Relaxed structures: AuAl2 on In2AsP(110)

The contact is strained to fit the semiconductor's face, in one or more orientations, and the learned potential PET-MAD chose the terminations. DFT then relaxed each cell, with the semiconductor's middle held.

A periodic cell with two interfaces (Al29As12Au14In25P14), relaxed in r2SCAN:
94
Lattice="4.2479 6.001 0 -4.2479 6.001 0 -0.0278 0.1011 42.4022" pbc="T T T"
In 0 0.047 1.062
In 0 6.048 1.062
P -2.124 7.501 1.062
P 2.124 7.501 1.062
As 0 4.501 3.186
In -2.124 8.954 3.186
In 2.124 8.954 3.186
As 0 10.502 3.186
In 0 0.047 5.309
In 0 6.048 5.309
P -2.124 7.501 5.309
P 2.124 7.501 5.309
As -0.004 4.516 7.429
In -2.128 8.965 7.432
In 2.12 8.965 7.432
As -0.004 10.517 7.429
In -0.008 0.078 9.542
In -0.008 6.08 9.541
P -2.132 7.536 9.561
P 2.116 7.536 9.561
As -0.011 4.566 11.672
In -2.135 9.015 11.681
In 2.113 9.014 11.681
As -0.011 10.566 11.675
In -0.015 0.086 13.819
In -0.015 6.086 13.817
P -2.138 7.636 13.879
P 2.108 7.636 13.879
Al -2.136 8.949 15.909
Al 2.108 8.949 15.91
Au -0.014 4.454 16.02
Al -2.138 5.849 16.039
Al 2.11 5.849 16.039
Au -0.014 10.454 16.022
Al -0.014 2.889 18.013
Au -2.138 7.42 18.046
Au 2.11 7.419 18.046
Al -0.014 8.886 18.015
Al -0.014 5.961 18.171
Al -0.014 11.967 18.17
Au -0.014 4.384 20.211
Al -2.139 5.899 20.197
Al 2.112 5.899 20.197
Al -2.137 8.883 20.231
Al 2.11 8.883 20.231
Au -0.014 10.384 20.211
Al -0.013 2.875 22.337
Al -0.013 5.91 22.335
Au -2.137 7.377 22.332
Au 2.111 7.377 22.332
Al -0.013 8.877 22.341
Al -0.013 11.912 22.336
Al -2.135 8.896 24.431
Al 2.11 8.896 24.431
Au -0.013 4.395 24.46
Al -2.139 5.911 24.473
Al 2.114 5.911 24.473
Au -0.013 10.397 24.468
Al -0.013 6.006 26.48
Al -0.013 11.987 26.508
Al -0.013 2.903 26.65
Au -2.133 7.447 26.615
Au 2.107 7.447 26.614
Al -0.013 8.933 26.69
Au -0.014 4.492 28.615
Al -2.144 5.894 28.637
Al 2.115 5.894 28.636
Al -2.139 8.987 28.745
Al 2.111 8.987 28.745
Au -0.014 10.526 28.725
Al -0.017 0.142 30.722
P -2.267 7.585 30.731
P 2.233 7.585 30.731
In -0.017 6.141 30.796
As -0.02 10.689 32.728
As -0.02 4.617 32.913
In -2.129 9.092 32.855
In 2.089 9.092 32.855
In -0.024 0.138 34.941
In -0.024 6.177 35.006
P -2.149 7.617 34.97
P 2.101 7.617 34.97
As -0.028 4.602 37.093
In -2.152 9.055 37.093
In 2.096 9.055 37.093
As -0.028 10.603 37.093
In -0.028 0.148 39.217
In -0.028 6.149 39.217
P -2.152 7.603 39.217
P 2.096 7.603 39.217
As -0.028 4.602 41.34
In -2.152 9.055 41.34
In 2.096 9.055 41.34
As -0.028 10.603 41.34

A periodic cell with two interfaces (Al43As21Au21In38P18), relaxed in r2SCAN:
141
Lattice="4.2479 6.001 0 -8.4958 6.001 0 2.7676 -2.0182 42.8249" pbc="T T T"
In 0 0.047 1.062
P -2.124 1.5 1.062
In -4.248 6.048 1.062
In 0 6.048 1.062
P -6.372 7.501 1.062
P -2.124 7.501 1.062
In -2.124 2.953 3.185
In 2.124 2.953 3.185
As -4.248 4.501 3.185
As 0 4.501 3.185
In -2.124 8.954 3.185
As -4.248 10.502 3.185
In 0 0.047 5.309
P -2.124 1.5 5.309
In -4.248 6.048 5.309
In 0 6.048 5.309
P -6.372 7.501 5.309
P -2.124 7.501 5.309
In -2.139 2.989 7.408
In 2.166 2.954 7.427
As 0.027 4.477 7.423
In -2.129 8.985 7.393
As -4.263 4.531 7.487
As -4.239 10.541 7.453
P -2.119 7.406 9.403
P -2.127 1.537 9.516
In 0.029 6.038 9.529
In 0.015 0.139 9.56
P -6.345 7.56 9.571
In -4.288 6.03 9.685
In -2.127 8.694 11.554
As -4.083 10.526 11.61
In -2.157 2.831 11.731
In 2.222 2.981 11.72
As 0.088 4.621 11.773
As -4.257 4.526 11.916
Al -0.247 6.12 13.853
Au 4.745 5.52 14.008
Al 2.658 7.032 13.989
Au -2.312 7.623 14.039
Al 1.236 1.97 14.118
Al -5.838 4.119 14.082
Al -3.012 5.18 14.083
Al -4.481 8.981 14.092
Au -0.942 3.534 14.188
Au 1.192 6.529 16.025
Al 3.34 5.038 16.13
Al -6.582 6.032 16.113
Al -3.727 7.066 16.135
Au 2.617 2.537 16.216
Al -2.376 3.048 16.208
Al 0.525 4.027 16.201
Au -4.436 4.569 16.171
Al -0.924 8.06 16.165
Al -0.193 6.056 18.235
Al 2.615 7.017 18.229
Al 1.19 2.054 18.317
Au -0.925 3.539 18.283
Al -3.047 5.038 18.323
Au 4.754 5.551 18.252
Au -2.326 7.53 18.28
Al -4.444 9.029 18.293
Al -1.616 10.044 18.271
Al 1.92 0.029 20.401
Au 2.622 2.54 20.418
Al -2.328 3.054 20.421
Al 0.477 4.032 20.417
Au -4.48 4.52 20.43
Al 3.32 5.051 20.381
Au 1.22 6.545 20.36
Al -3.757 7.031 20.395
Al -0.919 8.016 20.407
Al 1.195 2.047 22.527
Al 4.033 3.026 22.529
Au 4.738 5.531 22.515
Al -0.211 6.051 22.463
Al 2.607 7.026 22.52
Au -2.362 7.51 22.523
Au -0.922 3.553 22.564
Al -3.071 4.996 22.564
Al -1.642 10.036 22.567
Au 2.608 2.537 24.638
Al -2.355 3.019 24.647
Au 1.181 6.513 24.61
Al -3.831 7.021 24.598
Al -0.924 8.002 24.6
Al 1.865 0.016 24.683
Al 0.463 4.004 24.707
Al 3.339 5.037 24.672
Au -4.508 4.504 24.757
Au -2.411 7.526 26.608
Al 1.187 2.064 26.689
Al -0.262 5.945 26.653
Al 3.989 3.143 26.762
Au -0.977 3.483 26.798
Al -3.06 4.997 26.796
Au 4.714 5.581 26.845
Al 2.561 6.917 26.768
Al -1.697 10.108 26.951
As 2.645 2.362 28.901
In -3.663 6.755 29.013
As -1.381 8.557 28.992
Al 0.631 0.698 29.116
In 0.717 6.885 29.065
As -1.251 2.35 29.151
In 2.746 4.009 31.017
P 4.879 5.48 31.139
In -1.47 4.041 31.162
In -5.749 4.051 31.17
P -3.595 5.466 31.214
P 0.651 5.479 31.192
As 2.766 2.491 33.201
In 0.645 0.932 33.269
As -1.471 2.485 33.284
In 0.665 6.931 33.297
In -3.606 6.954 33.302
As -1.466 8.475 33.269
In -5.727 4.029 35.39
In -1.476 4.033 35.398
In 2.77 4.011 35.362
P -3.603 5.482 35.404
P 0.652 5.474 35.408
P 4.892 5.478 35.391
In 0.644 0.935 37.516
As -1.48 2.483 37.516
As 2.768 2.483 37.516
In -3.604 6.936 37.516
In 0.644 6.936 37.516
As -1.48 8.484 37.516
In -5.728 4.03 39.639
In -1.48 4.03 39.639
In 2.768 4.03 39.639
P -3.604 5.483 39.639
P 0.644 5.483 39.639
P 4.892 5.483 39.639
In 0.644 0.935 41.763
As -1.48 2.483 41.763
As 2.768 2.483 41.763
In -3.604 6.936 41.763
In 0.644 6.936 41.763
As -1.48 8.484 41.763
